Relaxed structures from a DFT study of interstitial O at the 1/2⟨110⟩ edge dislocation in Cu (Fm-3m)

They can include metastable forms and reference structures, such as a clean host or a free molecule. Learned potentials proposed many of the starting structures, and made any amorphous part.

The defect in the dipole's cell (Cu744O), relaxed in PBEsol with the first 506 atoms held:
745
Lattice="39.2928 0 0 0.0652 24.6673 2.1821 0 0 8.7284" pbc="T T T"
Cu 5.089 1.185 0.643
Cu 7.713 1.241 0.63
Cu 12.999 1.242 0.629
Cu 15.63 1.194 0.639
Cu 10.354 1.254 0.627
Cu 18.799 7.198 0.646
Cu 39.145 0.963 0.687
Cu 2.47 1.083 0.664
Cu 18.251 1.096 0.66
Cu 4.413 7.314 0.707
Cu 16.393 7.328 0.745
Cu 6.801 7.376 0.841
Cu 14.007 7.36 0.882
Cu 9.194 7.347 0.952
Cu 11.606 7.337 0.968
Cu 11.69 3.262 1.247
Cu 1.09 3.043 1.344
Cu 19.637 3.057 1.338
Cu 3.714 3.163 1.313
Cu 6.355 3.248 1.277
Cu 14.358 3.248 1.267
Cu 17.007 3.177 1.303
Cu 9.016 3.266 1.251
Cu 25.071 9.005 1.345
Cu 27.552 8.967 1.328
Cu 30.038 8.955 1.322
Cu 32.524 8.962 1.328
Cu 35.009 8.998 1.342
Cu 35.184 2.846 1.381
Cu 22.25 2.94 1.364
Cu 37.776 2.931 1.367
Cu 22.6 9.085 1.366
Cu 37.483 9.075 1.36
Cu 0.648 9.191 1.385
Cu 20.147 9.207 1.397
Cu 3.089 9.328 1.43
Cu 17.708 9.346 1.448
Cu 5.526 9.432 1.498
Cu 15.269 9.433 1.52
Cu 0.508 15.44 1.487
Cu 2.964 15.559 1.514
Cu 5.437 15.64 1.531
Cu 15.375 15.643 1.532
Cu 17.848 15.568 1.511
Cu 7.921 15.679 1.546
Cu 12.893 15.679 1.548
Cu 10.399 9.442 1.607
Cu 12.832 9.444 1.587
Cu 7.966 9.455 1.571
Cu 10.407 15.689 1.554
Cu 10.356 5.27 1.825
Cu 13.034 5.269 1.841
Cu 4.961 5.233 1.935
Cu 15.742 5.24 1.909
Cu 7.671 5.276 1.856
Cu 21.044 5.02 2.031
Cu 38.989 5.01 2.039
Cu 2.3 5.124 2.001
Cu 18.425 5.138 1.986
Cu 28.745 4.833 2.072
Cu 31.298 4.831 2.073
Cu 23.625 4.925 2.056
Cu 26.189 4.862 2.068
Cu 33.853 4.858 2.071
Cu 36.414 4.918 2.061
Cu 36.209 11.102 2.103
Cu 21.429 11.22 2.137
Cu 38.665 11.208 2.132
Cu 1.818 11.341 2.164
Cu 18.982 11.357 2.171
Cu 4.266 11.46 2.203
Cu 6.72 11.522 2.248
Cu 16.533 11.468 2.212
Cu 37.963 23.549 2.213
Cu 1.288 23.669 2.191
Cu 19.561 23.681 2.189
Cu 3.9 23.779 2.171
Cu 16.947 23.789 2.17
Cu 6.506 23.856 2.16
Cu 9.114 23.892 2.158
Cu 11.727 23.894 2.159
Cu 14.338 23.862 2.16
Cu 9.175 11.532 2.286
Cu 11.625 11.528 2.291
Cu 14.078 11.518 2.26
Cu 1.626 17.575 2.27
Cu 4.123 17.67 2.273
Cu 6.636 17.729 2.274
Cu 14.188 17.732 2.275
Cu 16.699 17.677 2.273
Cu 9.154 17.755 2.276
Cu 11.671 17.755 2.277
Cu 3.779 1.138 2.835
Cu 6.399 1.22 2.817
Cu 14.316 1.224 2.814
Cu 16.941 1.15 2.831
Cu 9.031 1.251 2.81
Cu 11.678 1.251 2.809
Cu 24.998 6.94 2.784
Cu 27.512 6.899 2.781
Cu 30.03 6.886 2.78
Cu 32.547 6.896 2.782
Cu 35.064 6.934 2.784
Cu 22.495 7.017 2.787
Cu 37.572 7.008 2.784
Cu 0.765 7.115 2.794
Cu 20.02 7.13 2.805
Cu 3.209 7.248 2.841
Cu 37.838 0.906 2.879
Cu 1.16 1.023 2.858
Cu 19.562 1.036 2.854
Cu 17.591 7.269 2.869
Cu 37.408 13.226 2.871
Cu 0.561 13.357 2.907
Cu 20.244 13.369 2.907
Cu 3.01 13.484 2.937
Cu 17.794 13.494 2.938
Cu 5.608 7.36 2.953
Cu 15.2 7.36 2.996
Cu 5.47 13.57 2.965
Cu 7.936 13.607 2.993
Cu 10.403 13.612 3.007
Cu 12.869 13.604 2.997
Cu 15.334 13.572 2.97
Cu 0.148 19.567 3.039
Cu 2.738 19.674 3.008
Cu 18.099 19.684 3.009
Cu 5.306 19.753 2.991
Cu 7.864 19.8 2.985
Cu 10.417 19.815 2.985
Cu 12.971 19.803 2.987
Cu 15.529 19.76 2.993
Cu 12.81 7.347 3.118
Cu 7.995 7.365 3.088
Cu 10.399 7.336 3.155
Cu 7.683 3.263 3.444
Cu 10.353 3.264 3.428
Cu 13.026 3.259 3.437
Cu 20.946 2.996 3.534
Cu 39.077 2.984 3.539
Cu 2.4 3.104 3.512
Cu 18.324 3.12 3.504
Cu 5.032 3.214 3.477
Cu 15.685 3.222 3.467
Cu 23.833 9.04 3.537
Cu 26.311 8.982 3.518
Cu 28.795 8.958 3.506
Cu 31.281 8.956 3.506
Cu 33.767 8.975 3.517
Cu 36.248 9.031 3.533
Cu 36.479 2.884 3.558
Cu 21.371 9.142 3.562
Cu 38.715 9.129 3.553
Cu 1.87 9.259 3.587
Cu 18.926 9.278 3.602
Cu 4.307 9.389 3.643
Cu 38.58 15.371 3.648
Cu 14.05 9.445 3.74
Cu 16.489 9.4 3.664
Cu 6.747 9.452 3.719
Cu 1.733 15.503 3.684
Cu 19.077 15.513 3.68
Cu 4.199 15.605 3.705
Cu 16.613 15.611 3.704
Cu 6.678 15.664 3.721
Cu 9.164 15.687 3.733
Cu 11.65 15.686 3.735
Cu 14.135 15.665 3.723
Cu 1.356 21.648 3.703
Cu 3.956 21.751 3.683
Cu 6.545 21.821 3.673
Cu 14.296 21.827 3.674
Cu 16.885 21.76 3.683
Cu 9.128 21.856 3.671
Cu 11.711 21.858 3.672
Cu 9.183 9.448 3.778
Cu 11.615 9.441 3.786
Cu 9.018 5.274 4.016
Cu 11.693 5.269 4.009
Cu 17.093 5.196 4.133
Cu 6.315 5.265 4.074
Cu 14.385 5.262 4.051
Cu 24.909 4.889 4.246
Cu 35.132 4.884 4.25
Cu 22.338 4.968 4.228
Cu 37.699 4.961 4.234
Cu 0.993 5.065 4.204
Cu 19.741 5.077 4.194
Cu 3.622 5.183 4.154
Cu 27.468 4.844 4.253
Cu 30.021 4.828 4.255
Cu 32.575 4.841 4.255
Cu 34.978 11.068 4.271
Cu 37.438 11.149 4.3
Cu 22.654 11.16 4.304
Cu 0.595 11.273 4.329
Cu 20.205 11.288 4.336
Cu 5.203 23.822 4.347
Cu 15.642 23.831 4.346
Cu 7.809 23.879 4.34
Cu 10.42 23.897 4.341
Cu 13.033 23.882 4.341
Cu 3.041 11.406 4.365
Cu 17.758 11.419 4.373
Cu 5.492 11.499 4.407
Cu 15.305 11.501 4.418
Cu 0.389 17.517 4.444
Cu 39.272 23.609 4.384
Cu 2.595 23.727 4.363
Cu 18.253 23.739 4.361
Cu 7.948 11.531 4.452
Cu 10.4 11.53 4.475
Cu 12.851 11.526 4.461
Cu 2.872 17.626 4.455
Cu 17.949 17.636 4.453
Cu 5.379 17.704 4.455
Cu 7.895 17.745 4.457
Cu 12.93 17.747 4.459
Cu 15.445 17.709 4.456
Cu 10.413 17.758 4.459
Cu 2.47 1.083 5.029
Cu 18.251 1.096 5.024
Cu 5.089 1.185 5.007
Cu 7.713 1.241 4.994
Cu 12.999 1.242 4.993
Cu 15.63 1.194 5.003
Cu 10.354 1.254 4.991
Cu 26.254 6.915 4.964
Cu 28.771 6.889 4.962
Cu 31.288 6.888 4.963
Cu 33.806 6.911 4.966
Cu 23.744 6.974 4.967
Cu 36.32 6.966 4.966
Cu 21.253 7.069 4.975
Cu 38.819 7.058 4.969
Cu 1.993 7.179 4.992
Cu 18.799 7.198 5.011
Cu 39.145 0.963 5.051
Cu 4.413 7.314 5.071
Cu 16.393 7.328 5.109
Cu 38.631 13.289 5.072
Cu 1.784 13.423 5.105
Cu 19.02 13.436 5.105
Cu 4.239 13.533 5.133
Cu 16.565 13.54 5.136
Cu 6.801 7.376 5.206
Cu 14.007 7.36 5.246
Cu 6.703 13.594 5.162
Cu 9.17 13.612 5.185
Cu 11.636 13.61 5.187
Cu 14.101 13.593 5.167
Cu 1.447 19.623 5.204
Cu 4.023 19.717 5.18
Cu 16.812 19.727 5.182
Cu 6.586 19.781 5.169
Cu 9.141 19.811 5.166
Cu 11.694 19.812 5.167
Cu 14.249 19.785 5.171
Cu 9.194 7.347 5.316
Cu 11.606 7.337 5.332
Cu 6.355 3.248 5.641
Cu 14.358 3.248 5.632
Cu 9.016 3.266 5.615
Cu 11.69 3.262 5.612
Cu 35.184 2.846 5.746
Cu 22.25 2.94 5.728
Cu 37.776 2.931 5.731
Cu 1.09 3.043 5.708
Cu 19.637 3.057 5.702
Cu 3.714 3.163 5.677
Cu 17.007 3.177 5.668
Cu 25.071 9.005 5.709
Cu 27.552 8.967 5.693
Cu 30.038 8.955 5.686
Cu 32.524 8.962 5.692
Cu 35.009 8.998 5.707
Cu 22.6 9.085 5.73
Cu 37.483 9.075 5.724
Cu 0.648 9.191 5.75
Cu 20.147 9.207 5.761
Cu 3.089 9.328 5.794
Cu 17.708 9.346 5.812
Cu 5.526 9.432 5.862
Cu 15.269 9.433 5.884
Cu 7.966 9.455 5.936
Cu 0.508 15.44 5.851
Cu 2.964 15.559 5.878
Cu 5.437 15.64 5.896
Cu 15.375 15.643 5.896
Cu 17.848 15.568 5.875
Cu 7.921 15.679 5.91
Cu 10.407 15.689 5.918
Cu 12.893 15.679 5.912
Cu 39.343 21.589 5.898
Cu 2.658 21.703 5.874
Cu 18.184 21.713 5.874
Cu 5.251 21.791 5.859
Cu 7.837 21.843 5.854
Cu 13.003 21.847 5.855
Cu 15.589 21.798 5.86
Cu 10.42 21.861 5.854
Cu 10.399 9.442 5.971
Cu 12.832 9.444 5.951
Cu 7.671 5.276 6.22
Cu 10.356 5.27 6.189
Cu 13.034 5.268 6.205
Cu 18.425 5.138 6.35
Cu 4.961 5.233 6.299
Cu 15.742 5.24 6.273
Cu 28.745 4.833 6.436
Cu 31.298 4.831 6.437
Cu 23.625 4.925 6.421
Cu 26.189 4.862 6.432
Cu 33.853 4.858 6.435
Cu 36.414 4.918 6.425
Cu 21.044 5.02 6.395
Cu 38.989 5.01 6.403
Cu 2.3 5.124 6.365
Cu 36.209 11.102 6.468
Cu 21.429 11.22 6.501
Cu 38.665 11.208 6.496
Cu 1.818 11.341 6.528
Cu 18.982 11.357 6.535
Cu 3.9 23.779 6.536
Cu 16.947 23.789 6.534
Cu 6.506 23.856 6.524
Cu 9.114 23.892 6.523
Cu 11.727 23.894 6.523
Cu 14.338 23.862 6.525
Cu 4.266 11.46 6.567
Cu 6.72 11.522 6.612
Cu 9.175 11.532 6.65
Cu 14.078 11.518 6.624
Cu 16.533 11.468 6.577
Cu 1.626 17.575 6.634
Cu 4.123 17.67 6.637
Cu 6.636 17.729 6.638
Cu 14.188 17.732 6.639
Cu 16.699 17.677 6.637
Cu 9.154 17.755 6.641
Cu 11.671 17.755 6.642
Cu 37.963 23.549 6.577
Cu 1.288 23.669 6.555
Cu 19.561 23.681 6.553
Cu 11.625 11.528 6.655
Cu 24.998 6.94 7.148
Cu 27.512 6.899 7.145
Cu 30.03 6.886 7.144
Cu 32.547 6.896 7.146
Cu 35.064 6.934 7.148
Cu 37.572 7.008 7.148
Cu 37.838 0.906 7.243
Cu 1.16 1.023 7.222
Cu 19.562 1.036 7.218
Cu 3.779 1.138 7.199
Cu 6.399 1.22 7.181
Cu 14.316 1.224 7.178
Cu 16.941 1.15 7.195
Cu 9.031 1.251 7.173
Cu 11.678 1.251 7.173
Cu 22.495 7.017 7.151
Cu 0.765 7.115 7.157
Cu 20.02 7.13 7.168
Cu 3.209 7.248 7.204
Cu 17.591 7.269 7.233
Cu 37.408 13.226 7.235
Cu 5.608 7.36 7.316
Cu 0.561 13.357 7.271
Cu 20.244 13.369 7.271
Cu 3.01 13.484 7.302
Cu 17.794 13.494 7.303
Cu 5.47 13.57 7.33
Cu 15.334 13.572 7.334
Cu 7.864 19.8 7.349
Cu 10.417 19.815 7.349
Cu 15.2 7.36 7.36
Cu 7.936 13.607 7.357
Cu 10.403 13.612 7.371
Cu 12.869 13.604 7.362
Cu 0.148 19.567 7.403
Cu 2.738 19.674 7.372
Cu 18.099 19.684 7.374
Cu 5.306 19.753 7.355
Cu 12.971 19.803 7.351
Cu 15.529 19.76 7.357
Cu 10.399 7.336 7.519
Cu 12.809 7.347 7.482
Cu 7.995 7.365 7.452
Cu 5.032 3.214 7.841
Cu 15.685 3.222 7.83
Cu 7.683 3.263 7.808
Cu 10.353 3.264 7.792
Cu 13.026 3.259 7.801
Cu 36.479 2.884 7.921
Cu 20.946 2.996 7.898
Cu 39.077 2.984 7.902
Cu 2.4 3.104 7.875
Cu 18.324 3.12 7.868
Cu 23.833 9.04 7.901
Cu 26.311 8.982 7.882
Cu 28.795 8.958 7.869
Cu 31.281 8.956 7.869
Cu 33.767 8.975 7.881
Cu 36.248 9.031 7.896
Cu 21.371 9.142 7.926
Cu 38.715 9.129 7.917
Cu 1.87 9.259 7.951
Cu 18.926 9.278 7.965
Cu 4.307 9.389 8.007
Cu 16.489 9.4 8.028
Cu 38.58 15.371 8.013
Cu 1.733 15.503 8.049
Cu 19.077 15.513 8.045
Cu 3.956 21.751 8.048
Cu 6.545 21.821 8.037
Cu 14.296 21.827 8.038
Cu 16.885 21.76 8.048
Cu 9.128 21.856 8.036
Cu 11.711 21.858 8.036
Cu 9.183 9.448 8.142
Cu 14.05 9.445 8.104
Cu 6.747 9.452 8.083
Cu 4.199 15.605 8.07
Cu 16.613 15.611 8.069
Cu 6.678 15.664 8.086
Cu 9.164 15.687 8.098
Cu 11.65 15.686 8.099
Cu 14.135 15.665 8.088
Cu 1.356 21.648 8.067
Cu 11.615 9.441 8.15
Cu 6.315 5.265 8.438
Cu 9.018 5.274 8.38
Cu 11.693 5.269 8.373
Cu 14.385 5.262 8.414
Cu 3.622 5.183 8.518
Cu 17.093 5.196 8.497
Cu 27.468 4.844 8.616
Cu 30.021 4.828 8.618
Cu 32.575 4.841 8.619
Cu 24.909 4.889 8.609
Cu 35.132 4.884 8.613
Cu 22.338 4.968 8.592
Cu 37.699 4.961 8.597
Cu 0.993 5.065 8.568
Cu 19.741 5.077 8.558
Cu 34.978 11.068 8.635
Cu 37.438 11.149 8.663
Cu 22.654 11.16 8.668
Cu 0.595 11.273 8.693
Cu 20.205 11.288 8.699
Cu 3.041 11.406 8.729
Cu 17.758 11.419 8.737
Cu 39.272 23.609 8.749
Cu 2.595 23.727 8.727
Cu 18.253 23.739 8.725
Cu 5.203 23.822 8.711
Cu 15.642 23.831 8.711
Cu 7.809 23.879 8.705
Cu 10.42 23.897 8.706
Cu 13.033 23.882 8.706
Cu 5.492 11.499 8.771
Cu 7.948 11.531 8.816
Cu 10.4 11.53 8.839
Cu 12.851 11.526 8.825
Cu 15.305 11.501 8.782
Cu 0.389 17.517 8.809
Cu 2.872 17.626 8.82
Cu 17.949 17.636 8.818
Cu 5.379 17.704 8.82
Cu 7.895 17.745 8.822
Cu 12.93 17.747 8.823
Cu 15.445 17.709 8.821
Cu 10.413 17.758 8.824
Cu 26.254 6.915 9.328
Cu 28.771 6.889 9.326
Cu 31.288 6.888 9.327
Cu 33.806 6.911 9.329
Cu 23.744 6.974 9.331
Cu 36.32 6.966 9.33
Cu 21.253 7.069 9.338
Cu 38.819 7.058 9.332
Cu 1.993 7.179 9.356
Cu 38.631 13.289 9.437
Cu 1.784 13.423 9.47
Cu 19.02 13.436 9.47
Cu 4.239 13.533 9.498
Cu 16.565 13.54 9.501
Cu 6.703 13.594 9.527
Cu 9.17 13.612 9.549
Cu 14.101 13.593 9.532
Cu 4.023 19.717 9.545
Cu 16.812 19.727 9.546
Cu 6.586 19.781 9.534
Cu 9.141 19.811 9.531
Cu 11.694 19.812 9.532
Cu 14.249 19.785 9.536
Cu 11.636 13.61 9.552
Cu 1.447 19.623 9.568
Cu 2.658 21.703 10.239
Cu 18.184 21.713 10.239
Cu 5.251 21.791 10.224
Cu 7.837 21.843 10.218
Cu 13.003 21.847 10.22
Cu 15.589 21.798 10.224
Cu 10.42 21.861 10.219
Cu 39.343 21.589 10.263
Cu 28.706 0.723 0.705
Cu 31.31 0.737 0.703
Cu 26.103 0.78 0.7
Cu 33.927 0.79 0.71
Cu 23.487 0.873 0.695
Cu 36.536 0.86 0.704
Cu 20.869 0.98 0.682
Cu 27.437 2.793 1.38
Cu 30.012 2.774 1.381
Cu 32.592 2.795 1.381
Cu 24.852 2.852 1.373
Cu 25.179 15.204 1.387
Cu 34.927 15.206 1.384
Cu 22.746 15.322 1.443
Cu 37.361 15.307 1.445
Cu 20.305 15.451 1.485
Cu 28.86 17.28 1.932
Cu 31.269 17.249 1.952
Cu 26.343 11.046 2.081
Cu 28.811 11.026 2.057
Cu 31.278 11.022 2.058
Cu 33.747 11.04 2.077
Cu 23.879 11.109 2.108
Cu 26.468 17.238 2.061
Cu 33.647 17.257 2.064
Cu 24.08 17.342 2.175
Cu 36.035 17.326 2.178
Cu 21.655 17.464 2.24
Cu 38.455 17.451 2.246
Cu 27.427 23.379 2.208
Cu 30.074 23.357 2.209
Cu 32.733 23.409 2.235
Cu 24.788 23.472 2.216
Cu 35.355 23.463 2.233
Cu 22.169 23.573 2.207
Cu 19.191 17.581 2.264
Cu 25.137 13.136 2.836
Cu 27.596 13.097 2.795
Cu 30.052 13.091 2.774
Cu 32.506 13.093 2.794
Cu 34.959 13.138 2.832
Cu 27.407 0.745 2.882
Cu 30.004 0.725 2.883
Cu 24.797 0.823 2.879
Cu 32.616 0.759 2.887
Cu 35.23 0.821 2.89
Cu 22.179 0.925 2.872
Cu 22.69 13.243 2.875
Cu 25.788 19.376 3.036
Cu 23.215 19.471 3.039
Cu 20.65 19.58 3.022
Cu 31.596 19.351 3.145
Cu 34.212 19.378 3.133
Cu 36.845 19.455 3.078
Cu 28.697 19.343 3.185
Cu 26.394 15.165 3.532
Cu 28.844 15.158 3.469
Cu 31.279 15.16 3.476
Cu 33.709 15.181 3.533
Cu 26.147 2.818 3.558
Cu 28.725 2.779 3.563
Cu 31.3 2.78 3.562
Cu 33.886 2.818 3.563
Cu 23.553 2.894 3.55
Cu 36.144 15.249 3.599
Cu 23.963 15.266 3.599
Cu 21.527 15.387 3.649
Cu 27.331 21.349 3.714
Cu 30.115 21.334 3.727
Cu 24.682 21.452 3.742
Cu 38.043 21.534 3.732
Cu 22.072 21.555 3.722
Cu 19.476 21.665 3.704
Cu 32.8 21.389 3.785
Cu 35.43 21.437 3.761
Cu 27.672 17.203 4.147
Cu 30.062 17.251 4.081
Cu 30.044 11.022 4.238
Cu 32.511 11.03 4.25
Cu 32.452 17.258 4.193
Cu 27.578 11.032 4.25
Cu 25.112 11.073 4.277
Cu 25.286 17.297 4.309
Cu 34.838 17.281 4.305
Cu 22.874 17.404 4.396
Cu 37.24 17.386 4.4
Cu 20.427 17.525 4.437
Cu 28.748 23.334 4.396
Cu 26.108 23.417 4.396
Cu 31.398 23.375 4.404
Cu 34.045 23.432 4.418
Cu 23.476 23.522 4.395
Cu 36.662 23.506 4.407
Cu 20.861 23.631 4.381
Cu 20.868 0.981 5.047
Cu 26.372 13.115 4.999
Cu 28.825 13.099 4.964
Cu 31.273 13.101 4.965
Cu 33.732 13.11 4.994
Cu 23.913 13.182 5.036
Cu 36.185 13.175 5.034
Cu 28.704 0.735 5.065
Cu 31.308 0.741 5.065
Cu 26.106 0.78 5.061
Cu 33.927 0.791 5.074
Cu 23.487 0.874 5.06
Cu 36.536 0.861 5.069
Cu 21.468 13.305 5.074
Cu 26.928 19.294 5.146
Cu 21.932 19.527 5.218
Cu 38.15 19.508 5.237
Cu 19.369 19.633 5.197
Cu 30.44 19.337 5.253
Cu 24.489 19.426 5.251
Cu 35.526 19.41 5.292
Cu 32.902 19.367 5.357
Cu 30.052 15.198 5.65
Cu 27.436 2.796 5.744
Cu 30.013 2.777 5.746
Cu 32.592 2.796 5.744
Cu 24.853 2.852 5.737
Cu 25.178 15.2 5.744
Cu 27.628 15.179 5.682
Cu 32.492 15.164 5.681
Cu 34.927 15.203 5.748
Cu 22.747 15.322 5.809
Cu 37.361 15.306 5.808
Cu 20.306 15.452 5.849
Cu 28.731 21.335 5.93
Cu 25.994 21.412 5.936
Cu 23.363 21.509 5.916
Cu 36.741 21.48 5.929
Cu 20.769 21.61 5.896
O 28.66 19.341 6
Cu 31.483 21.394 5.977
Cu 34.129 21.412 5.957
Cu 31.276 17.25 6.332
Cu 28.865 17.305 6.316
Cu 26.344 11.049 6.446
Cu 28.811 11.029 6.424
Cu 31.277 11.026 6.423
Cu 33.746 11.042 6.441
Cu 26.456 17.211 6.433
Cu 33.656 17.251 6.428
Cu 23.881 11.111 6.472
Cu 24.08 17.342 6.543
Cu 36.038 17.326 6.541
Cu 21.658 17.467 6.603
Cu 38.455 17.451 6.611
Cu 19.194 17.582 6.629
Cu 27.433 23.369 6.577
Cu 30.067 23.357 6.583
Cu 32.735 23.415 6.598
Cu 24.786 23.475 6.58
Cu 35.356 23.467 6.596
Cu 22.166 23.579 6.572
Cu 30.049 13.107 7.139
Cu 30.007 0.732 7.248
Cu 24.794 0.827 7.244
Cu 27.404 0.753 7.247
Cu 22.179 0.924 7.237
Cu 25.14 13.141 7.2
Cu 27.598 13.108 7.16
Cu 32.503 13.1 7.159
Cu 34.959 13.135 7.196
Cu 22.689 13.24 7.238
Cu 32.623 0.767 7.253
Cu 35.232 0.821 7.256
Cu 23.234 19.472 7.417
Cu 36.848 19.455 7.443
Cu 20.651 19.581 7.389
Cu 25.892 19.366 7.494
Cu 34.2 19.376 7.508
Cu 31.508 19.355 7.594
Cu 28.841 15.202 7.835
Cu 31.273 15.175 7.844
Cu 26.146 2.818 7.924
Cu 28.725 2.777 7.929
Cu 31.301 2.781 7.928
Cu 33.888 2.82 7.928
Cu 23.552 2.895 7.915
Cu 26.401 15.174 7.901
Cu 33.71 15.176 7.896
Cu 28.778 19.375 7.919
Cu 36.145 15.248 7.962
Cu 23.962 15.257 7.963
Cu 21.526 15.386 8.013
Cu 24.691 21.446 8.095
Cu 27.336 21.373 8.144
Cu 32.801 21.385 8.139
Cu 35.43 21.436 8.126
Cu 38.044 21.534 8.097
Cu 22.073 21.555 8.087
Cu 19.476 21.665 8.069
Cu 30.14 21.386 8.174
Cu 32.463 17.25 8.547
Cu 27.651 17.257 8.547
Cu 30.072 17.289 8.495
Cu 27.577 11.035 8.614
Cu 30.044 11.025 8.601
Cu 32.512 11.029 8.612
Cu 25.111 11.073 8.641
Cu 25.276 17.277 8.674
Cu 34.842 17.278 8.67
Cu 20.861 23.631 8.746
Cu 22.872 17.401 8.76
Cu 37.24 17.386 8.765
Cu 20.428 17.525 8.801
Cu 26.1 23.43 8.759
Cu 28.747 23.366 8.763
Cu 31.419 23.398 8.773
Cu 34.048 23.432 8.782
Cu 23.477 23.52 8.758
Cu 36.661 23.505 8.771
Cu 28.824 13.106 9.322
Cu 31.277 13.095 9.326
Cu 26.367 13.113 9.362
Cu 33.733 13.109 9.359
Cu 23.912 13.183 9.402
Cu 36.185 13.176 9.399
Cu 21.467 13.305 9.438
Cu 24.541 19.417 9.601
Cu 21.941 19.524 9.578
Cu 38.152 19.509 9.602
Cu 19.37 19.633 9.561
Cu 32.871 19.358 9.707
Cu 35.527 19.408 9.651
Cu 27.24 19.354 9.776
Cu 30.186 19.358 9.858
Cu 27.621 15.168 10.046
Cu 30.057 15.173 10.014
Cu 32.493 15.163 10.047
Cu 28.72 21.324 10.29
Cu 25.993 21.409 10.283
Cu 31.488 21.38 10.323
Cu 34.118 21.403 10.318
Cu 23.379 21.497 10.274
Cu 36.737 21.479 10.293
Cu 20.774 21.607 10.259
